Relaxed structures: Pnnm CaCl2(010) on I41/a SrAu2O4(100)

5 cells of CaCl2(010) on 2 of SrAu2O4(100), with [100] along [010]; the film is strained by −0.4% and −1.5% in the plane and +1.1% along its normal. The learned potential PET-MAD placed the film on the substrate, for up to three pairs of terminations. DFT then relaxed up to 6 Å on each side of the interface, with the rest of the substrate held and the rest of the film rigid, and the same atoms of each slab alone.

The interface (48 Au, 30 Ca, 60 Cl, 96 O and 24 Sr atoms), relaxed in r2SCAN+rVV10:
258
Lattice="6.1756 0 0 0 20.4019 0 0 0 51.2" pbc="T T F"
O 0.914 8 6.617
O 0.914 18.201 6.617
Au 6.035 6.366 6.855
Au 6.035 16.567 6.855
O 5.31 4.56 7.063
O 5.31 14.761 7.063
O 4.328 7.287 7.269
O 4.328 17.488 7.269
O 1.248 0.521 7.607
O 1.248 10.722 7.607
Sr 6.114 2.442 8.226
Sr 6.114 12.643 8.226
Sr 3.256 5.217 8.311
Au 1.55 8.918 8.264
Au 4.583 8.946 8.305
Sr 3.256 15.418 8.311
Au 1.55 19.119 8.264
Au 4.583 19.147 8.305
O 4.748 0.519 9.189
O 1.825 7.109 9.173
O 4.748 10.72 9.189
O 1.825 17.31 9.173
O 3.986 3.057 9.579
O 0.998 4.581 9.561
O 3.986 13.258 9.579
O 0.998 14.782 9.561
Au 3.018 1.291 9.783
Au 0.085 6.352 9.808
Au 3.018 11.492 9.783
Au 0.085 16.553 9.808
O 2.163 9.704 10.025
O 2.163 19.905 10.025
O 5.341 8.123 10.056
O 5.341 18.324 10.056
O 1.278 2.072 10.41
O 4.486 5.605 10.435
O 1.278 12.273 10.41
O 4.486 15.806 10.435
Sr 0 0.019 11.326
Au 1.546 3.822 11.335
Au 4.639 3.819 11.335
Sr 0 10.22 11.326
Au 1.546 14.023 11.335
Au 4.639 14.02 11.335
Sr 3.086 7.666 11.352
Sr 3.086 17.867 11.352
O 4.836 2.052 12.263
O 1.748 5.599 12.263
O 4.836 12.253 12.263
O 1.748 15.8 12.263
O 0.922 8.149 12.681
O 4.01 9.703 12.681
O 0.922 18.35 12.681
O 4.01 19.904 12.681
Au 3.088 1.275 12.885
Au 0 6.376 12.885
Au 3.088 11.476 12.885
Au 0 16.577 12.885
O 2.166 3.049 13.089
O 5.253 4.602 13.089
O 2.166 13.25 13.089
O 5.253 14.803 13.089
O 1.34 0.498 13.507
O 4.428 7.152 13.507
O 1.34 10.699 13.507
O 4.428 17.353 13.507
Sr 0 2.55 14.429
Sr 3.088 5.101 14.429
Au 1.544 8.926 14.429
Au 4.632 8.926 14.429
Sr 0 12.751 14.429
Sr 3.088 15.301 14.429
Au 1.544 19.127 14.429
Au 4.632 19.127 14.429
O 4.836 0.498 15.351
O 1.748 7.152 15.351
O 4.836 10.699 15.351
O 1.748 17.353 15.351
O 4.01 3.049 15.769
O 0.922 4.602 15.769
O 4.01 13.25 15.769
O 0.922 14.803 15.769
Au 3.088 1.275 15.973
Au 0 6.376 15.973
Au 3.088 11.476 15.973
Au 0 16.577 15.973
O 5.253 8.149 16.177
O 2.166 9.703 16.177
O 5.253 18.35 16.177
O 2.166 19.904 16.177
O 1.34 2.052 16.594
O 4.428 5.599 16.594
O 1.34 12.253 16.594
O 4.428 15.8 16.594
Sr 0 0 17.516
Au 1.544 3.825 17.516
Au 4.632 3.825 17.516
Sr 3.088 7.651 17.516
Sr 0 10.201 17.516
Au 1.544 14.026 17.516
Au 4.632 14.026 17.516
Sr 3.088 17.852 17.516
O 4.836 2.052 18.439
O 1.748 5.599 18.439
O 4.836 12.253 18.439
O 1.748 15.8 18.439
O 0.922 8.149 18.856
O 4.01 9.703 18.856
O 0.922 18.35 18.856
O 4.01 19.904 18.856
Au 3.088 1.275 19.06
Au 0 6.376 19.06
Au 3.088 11.476 19.06
Au 0 16.577 19.06
O 2.166 3.049 19.264
O 5.253 4.602 19.264
O 2.166 13.25 19.264
O 5.253 14.803 19.264
O 1.331 0.514 19.687
O 4.431 7.14 19.67
O 1.348 10.682 19.666
O 4.431 17.361 19.672
Sr 6.173 2.596 20.592
Sr 3.096 5.139 20.632
Au 1.553 8.924 20.615
Au 4.635 8.9 20.598
Sr 0.011 12.74 20.58
Sr 3.084 15.29 20.572
Au 1.522 19.134 20.596
Au 4.599 19.129 20.592
O 4.725 0.531 21.464
O 4.84 10.675 21.5
O 1.752 17.375 21.504
O 1.789 7.182 21.595
O 0.876 14.851 21.834
O 4.053 13.251 21.895
O 3.977 3.004 22.005
O 1.026 4.585 22.031
Au 3.102 11.481 22.122
Au 6.175 16.612 22.118
Au 2.985 1.254 22.185
Au 0.074 6.351 22.213
O 5.246 8.097 22.337
O 2.172 9.717 22.348
O 5.231 18.377 22.355
O 2.067 19.887 22.379
O 1.365 12.297 22.689
O 4.43 15.853 22.677
O 1.216 1.977 22.809
O 4.513 5.536 22.766
Sr 5.948 0.075 23.509
Au 1.596 14.115 23.55
Sr 6.13 10.285 23.633
Au 4.629 14.091 23.617
Sr 3.077 17.76 23.604
Au 4.575 3.8 23.743
Au 1.57 3.73 23.76
Sr 3.143 7.683 23.815
O 4.862 12.297 24.423
O 1.799 15.908 24.425
O 2.144 5.447 24.528
O 4.705 2.007 24.778
O 4.072 9.781 25.087
O 4.116 19.693 25.145
Au 3.185 11.571 25.188
O 2.356 13.38 25.232
Au 3.045 1.025 25.349
Cl 0.435 7.888 25.331
O 1.904 2.762 25.55
Cl 5.069 15.23 25.631
Cl 5.26 4.884 25.685
Cl 1.175 20.159 26.075
Cl 1.232 10.954 26.291
Ca 1.646 14.988 26.447
Ca 2.451 5.109 26.629
Ca 5.919 2.371 26.75
Ca 5.084 9.5 27.05
Ca 4.898 18.581 26.981
Cl 3.516 7.406 27.79
Cl 3.275 16.668 27.902
Cl 3.936 0.113 28.311
Cl 3.864 3.464 28.263
Cl 4.03 11.706 28.264
Cl 0.798 5.45 28.846
Cl 0.846 13.972 28.905
Cl 0.456 17.998 29.082
Cl 0.716 1.636 29.151
Cl 0.546 9.6 29.326
Ca 2.099 11.753 30.101
Ca 2.108 7.655 30.188
Ca 2.085 19.949 30.229
Ca 2.141 3.608 30.332
Ca 2.081 15.887 30.299
Cl 3.53 1.578 31.327
Cl 3.53 5.659 31.327
Cl 3.53 9.739 31.327
Cl 3.53 13.819 31.327
Cl 3.53 17.9 31.327
Cl 0.443 3.618 32.425
Cl 0.443 7.698 32.425
Cl 0.443 11.778 32.425
Cl 0.443 15.859 32.425
Cl 0.443 19.939 32.425
Ca 5.175 1.579 33.511
Ca 5.175 5.659 33.511
Ca 5.175 9.74 33.511
Ca 5.175 13.82 33.511
Ca 5.175 17.9 33.511
Cl 3.728 3.62 34.594
Cl 3.728 7.7 34.594
Cl 3.728 11.781 34.594
Cl 3.728 15.861 34.594
Cl 3.728 19.941 34.594
Cl 0.639 1.58 35.701
Cl 0.639 5.66 35.701
Cl 0.639 9.741 35.701
Cl 0.639 13.821 35.701
Cl 0.639 17.901 35.701
Ca 2.087 3.62 36.784
Ca 2.087 7.701 36.784
Ca 2.087 11.781 36.784
Ca 2.087 15.861 36.784
Ca 2.087 19.942 36.784
Cl 3.53 1.578 37.87
Cl 3.53 5.659 37.87
Cl 3.53 9.739 37.87
Cl 3.53 13.819 37.87
Cl 3.53 17.9 37.87
Cl 0.443 3.618 38.968
Cl 0.443 7.698 38.968
Cl 0.443 11.778 38.968
Cl 0.443 15.859 38.968
Cl 0.443 19.939 38.968
Ca 5.172 1.578 40.046
Ca 5.172 5.659 40.046
Ca 5.172 9.739 40.046
Ca 5.172 13.819 40.046
Ca 5.172 17.9 40.046
Cl 3.648 3.618 41.035
Cl 3.648 7.698 41.035
Cl 3.648 11.779 41.035
Cl 3.648 15.859 41.035
Cl 3.648 19.94 41.035
Cl 0.492 1.572 42.321
Cl 0.492 5.652 42.321
Cl 0.492 9.733 42.321
Cl 0.492 13.813 42.321
Cl 0.492 17.894 42.321
Ca 2.12 3.612 43.265
Ca 2.12 7.693 43.265
Ca 2.12 11.773 43.265
Ca 2.12 15.854 43.265
Ca 2.12 19.934 43.265
Cl 3.174 1.571 44.562
Cl 3.174 5.652 44.562
Cl 3.174 9.732 44.562
Cl 3.174 13.813 44.562
Cl 3.174 17.893 44.562

The strained slab of Pnnm CaCl2(010) alone (30 Ca and 60 Cl atoms), relaxed in r2SCAN+rVV10:
90
Lattice="6.1756 0 0 0 20.4019 0 0 0 32" pbc="T T F"
Cl 0.091 3.619 6.604
Cl 0.097 7.697 6.606
Cl 0.068 11.774 6.579
Cl 0.105 15.858 6.607
Cl 0.089 19.936 6.591
Ca 5.204 1.575 7.893
Ca 5.204 5.657 7.897
Ca 5.198 9.737 7.891
Ca 5.201 13.818 7.892
Ca 5.207 17.898 7.893
Cl 3.567 3.617 8.824
Cl 3.561 7.696 8.82
Cl 3.567 11.776 8.828
Cl 3.57 15.858 8.824
Cl 3.569 19.936 8.824
Cl 0.551 1.581 10.124
Cl 0.548 5.663 10.13
Cl 0.55 9.744 10.122
Cl 0.553 13.822 10.12
Cl 0.55 17.907 10.127
Ca 2.079 3.622 11.107
Ca 2.08 7.704 11.105
Ca 2.078 11.783 11.108
Ca 2.077 15.864 11.106
Ca 2.079 19.943 11.106
Cl 3.525 1.581 12.186
Cl 3.525 5.662 12.186
Cl 3.525 9.742 12.186
Cl 3.525 13.823 12.186
Cl 3.525 17.903 12.186
Cl 0.437 3.621 13.284
Cl 0.437 7.701 13.284
Cl 0.437 11.782 13.284
Cl 0.437 15.862 13.284
Cl 0.437 19.942 13.284
Ca 5.17 1.582 14.369
Ca 5.17 5.662 14.369
Ca 5.17 9.743 14.369
Ca 5.17 13.823 14.369
Ca 5.17 17.904 14.369
Cl 3.722 3.623 15.453
Cl 3.722 7.703 15.453
Cl 3.722 11.784 15.453
Cl 3.722 15.864 15.453
Cl 3.722 19.945 15.453
Cl 0.633 1.583 16.56
Cl 0.633 5.663 16.56
Cl 0.633 9.744 16.56
Cl 0.633 13.824 16.56
Cl 0.633 17.905 16.56
Ca 2.082 3.623 17.642
Ca 2.082 7.704 17.642
Ca 2.082 11.784 17.642
Ca 2.082 15.865 17.642
Ca 2.082 19.945 17.642
Cl 3.525 1.581 18.728
Cl 3.525 5.662 18.728
Cl 3.525 9.742 18.728
Cl 3.525 13.823 18.728
Cl 3.525 17.903 18.728
Cl 0.437 3.621 19.827
Cl 0.437 7.701 19.827
Cl 0.437 11.782 19.827
Cl 0.437 15.862 19.827
Cl 0.437 19.942 19.827
Ca 5.166 1.581 20.904
Ca 5.166 5.662 20.904
Ca 5.166 9.742 20.904
Ca 5.166 13.823 20.904
Ca 5.166 17.903 20.904
Cl 3.642 3.621 21.894
Cl 3.642 7.702 21.894
Cl 3.642 11.782 21.894
Cl 3.642 15.862 21.894
Cl 3.642 19.943 21.894
Cl 0.487 1.575 23.179
Cl 0.487 5.656 23.179
Cl 0.487 9.736 23.179
Cl 0.487 13.816 23.179
Cl 0.487 17.897 23.179
Ca 2.115 3.615 24.123
Ca 2.115 7.696 24.123
Ca 2.115 11.776 24.123
Ca 2.115 15.857 24.123
Ca 2.115 19.937 24.123
Cl 3.168 1.575 25.421
Cl 3.168 5.655 25.421
Cl 3.168 9.735 25.421
Cl 3.168 13.816 25.421
Cl 3.168 17.896 25.421
